Relaxed structures: V(110) on TiO2-ended SrTiO3(001) (cubic perovskite structure)

The metal film is strained to fit the substrate, and the learned potential PET-MAD placed it. DFT then relaxed the substrate's upper half and the film's two nearest planes, with the rest of the film rigid.

The substrate's slab alone (45 O, 15 Sr and 15 Ti atoms), relaxed in r2SCAN+rVV10:
75
Lattice="3.8971 7.7941 0 -7.7941 3.8971 0 0 0 29.24" pbc="T T F"
O -1.949 1.949 5.5
O -5.846 5.846 5.5
O -1.949 5.846 5.5
O 1.948 5.846 5.5
O -1.949 9.743 5.5
Sr -7.793 3.898 5.688
Sr -3.896 3.898 5.688
Sr 0.001 3.898 5.688
Sr -3.896 7.795 5.688
Sr 0.001 7.795 5.688
O -3.897 1.949 7.447
Ti -1.947 1.949 7.401
O 0 1.949 7.447
O -5.844 3.897 7.447
O -1.947 3.897 7.447
Ti -5.844 5.846 7.401
O -3.897 5.846 7.447
Ti -1.947 5.846 7.401
O 0 5.846 7.447
Ti 1.95 5.846 7.401
O -5.844 7.794 7.447
O -1.947 7.794 7.447
O 1.95 7.794 7.447
O -3.897 9.743 7.447
Ti -1.947 9.743 7.401
Sr 0 0 9.417
O -1.949 1.948 9.417
Sr -3.897 3.897 9.417
Sr 0 3.897 9.417
O -5.846 5.846 9.417
O -1.949 5.846 9.417
O 1.949 5.846 9.417
Sr -3.897 7.794 9.417
Sr 0 7.794 9.417
O -1.949 9.743 9.417
Ti -1.968 1.971 11.332
Ti -5.864 5.868 11.332
Ti -1.968 5.868 11.332
Ti 1.929 5.867 11.332
O -5.833 7.783 11.348
O 0.009 9.728 11.35
Ti -1.968 9.765 11.332
O 0.009 1.933 11.352
O -5.834 3.886 11.353
O -1.936 3.886 11.351
O -3.887 5.831 11.352
O 0.009 5.831 11.351
O -1.937 7.783 11.352
O 1.96 7.783 11.356
O -3.887 9.729 11.353
O -1.938 1.938 13.313
O -5.832 5.835 13.311
O -1.934 5.832 13.313
O 1.96 5.824 13.313
O -1.932 9.728 13.314
Sr -0.018 0.02 13.421
Sr -3.916 3.916 13.419
Sr -0.016 3.917 13.419
Sr -3.914 7.813 13.422
Sr -0.017 7.814 13.422
O 0.041 1.91 15.241
Ti -1.994 2 15.152
O -5.807 3.857 15.242
O -1.91 3.855 15.245
O -3.855 5.806 15.242
O 0.041 5.808 15.243
Ti -5.891 5.895 15.155
Ti -1.993 5.893 15.151
Ti 1.903 5.894 15.152
O -1.911 7.753 15.243
O 1.985 7.751 15.236
O -3.856 9.706 15.24
O 0.042 9.705 15.247
Ti -1.992 9.792 15.152
O -5.807 7.752 15.251

The strained film alone (48 V atoms), relaxed in r2SCAN+rVV10:
48
Lattice="3.8971 7.7941 0 -7.7941 3.8971 0 0 0 29.24" pbc="T T F"
V -0.395 1.42 17.475
V -3.017 2.69 17.484
V -5.643 3.948 17.473
V -0.727 4.018 17.479
V -3.356 5.244 17.468
V 1.559 5.33 17.482
V -5.941 6.576 17.48
V -1.068 6.564 17.47
V -3.679 7.814 17.489
V 1.234 7.914 17.481
V -1.415 9.125 17.479
V -3.976 10.493 17.471
V -1.71 2.046 19.433
V -4.324 3.31 19.436
V 0.566 3.348 19.436
V -6.912 4.63 19.438
V -2.041 4.625 19.44
V -4.647 5.912 19.433
V 0.241 5.94 19.435
V -2.372 7.205 19.434
V 2.516 7.244 19.436
V -4.962 8.525 19.433
V -0.094 8.522 19.431
V -2.697 9.807 19.436
V -0.418 1.38 21.516
V -3.016 2.679 21.516
V -5.614 3.977 21.516
V -0.742 3.978 21.516
V -3.34 5.277 21.516
V 1.531 5.277 21.516
V -5.938 6.576 21.516
V -1.067 6.576 21.516
V -3.665 7.875 21.516
V 1.206 7.875 21.516
V -1.392 9.174 21.516
V -3.99 10.473 21.516
V -1.717 2.029 23.62
V -4.315 3.328 23.62
V 0.557 3.328 23.62
V -6.913 4.627 23.62
V -2.041 4.627 23.62
V -4.639 5.926 23.62
V 0.232 5.926 23.62
V -2.366 7.225 23.62
V 2.505 7.225 23.62
V -4.964 8.524 23.62
V -0.093 8.524 23.62
V -2.691 9.823 23.62

The substrate's slab alone (45 O, 15 Sr and 15 Ti atoms), relaxed in r2SCAN+rVV10:
75
Lattice="3.8971 7.7941 0 -7.7941 3.8971 0 0 0 29.24" pbc="T T F"
O -1.949 1.949 5.5
O -5.846 5.846 5.5
O -1.949 5.846 5.5
O 1.948 5.846 5.5
O -1.949 9.743 5.5
Sr -7.793 3.898 5.688
Sr -3.896 3.898 5.688
Sr 0.001 3.898 5.688
Sr -3.896 7.795 5.688
Sr 0.001 7.795 5.688
O -3.897 1.949 7.447
Ti -1.947 1.949 7.401
O 0 1.949 7.447
O -5.844 3.897 7.447
O -1.947 3.897 7.447
Ti -5.844 5.846 7.401
O -3.897 5.846 7.447
Ti -1.947 5.846 7.401
O 0 5.846 7.447
Ti 1.95 5.846 7.401
O -5.844 7.794 7.447
O -1.947 7.794 7.447
O 1.95 7.794 7.447
O -3.897 9.743 7.447
Ti -1.947 9.743 7.401
Sr 0 0 9.417
O -1.949 1.948 9.417
Sr -3.897 3.897 9.417
Sr 0 3.897 9.417
O -5.846 5.846 9.417
O -1.949 5.846 9.417
O 1.949 5.846 9.417
Sr -3.897 7.794 9.417
Sr 0 7.794 9.417
O -1.949 9.743 9.417
Ti -1.934 1.936 11.333
Ti -5.831 5.833 11.333
Ti -1.934 5.833 11.333
Ti 1.963 5.833 11.333
Ti -1.934 9.73 11.333
O -3.904 1.956 11.353
O -0.007 1.956 11.353
O -5.855 3.903 11.353
O -1.958 3.903 11.353
O 1.94 3.903 11.353
O -3.904 5.854 11.353
O -0.007 5.853 11.353
O -1.958 7.8 11.353
O 1.94 7.8 11.353
O -3.904 9.751 11.353
O -1.961 1.96 13.315
O -5.858 5.858 13.315
O -1.961 5.858 13.315
O 1.936 5.858 13.315
O -1.961 9.755 13.315
Sr -3.88 3.88 13.422
Sr 0.018 3.88 13.422
Sr -3.88 7.777 13.422
Sr 0.018 7.777 13.422
Sr -3.88 11.674 13.422
Ti -1.9 1.9 15.153
O -3.938 1.986 15.244
O -0.041 1.986 15.244
O -5.883 3.938 15.244
O -1.986 3.938 15.244
O 1.911 3.938 15.244
Ti -5.797 5.797 15.153
Ti -1.9 5.797 15.153
Ti 1.997 5.797 15.153
O -3.938 5.883 15.244
O -0.041 5.883 15.244
O -1.986 7.835 15.244
O 1.911 7.835 15.244
Ti -1.9 9.694 15.153
O -3.938 9.78 15.244

The strained film alone (48 V atoms), relaxed in r2SCAN+rVV10:
48
Lattice="3.8971 7.7941 0 -7.7941 3.8971 0 0 0 29.24" pbc="T T F"
V -0.482 1.902 17.713
V -3.08 3.201 17.713
V -5.678 4.5 17.713
V -0.806 4.5 17.713
V -3.404 5.799 17.713
V 1.467 5.799 17.713
V -6.002 7.098 17.713
V -1.131 7.098 17.713
V -3.729 8.397 17.713
V 1.142 8.397 17.713
V -1.456 9.696 17.713
V -4.054 10.995 17.713
V -1.781 2.552 19.664
V -4.379 3.851 19.664
V 0.492 3.851 19.664
V -6.977 5.15 19.664
V -2.106 5.15 19.664
V -4.704 6.449 19.664
V 0.167 6.449 19.664
V -2.431 7.748 19.664
V 2.441 7.748 19.664
V -5.029 9.047 19.664
V -0.157 9.047 19.664
V -2.756 10.347 19.664
V -0.482 1.903 21.735
V -3.08 3.202 21.735
V -5.678 4.501 21.735
V -0.807 4.501 21.735
V -3.405 5.8 21.735
V 1.466 5.8 21.735
V -6.003 7.099 21.735
V -1.132 7.1 21.735
V -3.73 8.399 21.735
V 1.141 8.399 21.735
V -1.457 9.697 21.735
V -4.055 10.997 21.735
V -1.781 2.553 23.839
V -4.379 3.852 23.839
V 0.492 3.852 23.839
V -6.977 5.151 23.839
V -2.106 5.151 23.839
V -4.704 6.45 23.839
V 0.167 6.45 23.839
V -2.431 7.749 23.839
V 2.441 7.749 23.839
V -5.029 9.048 23.839
V -0.157 9.048 23.839
V -2.756 10.347 23.839
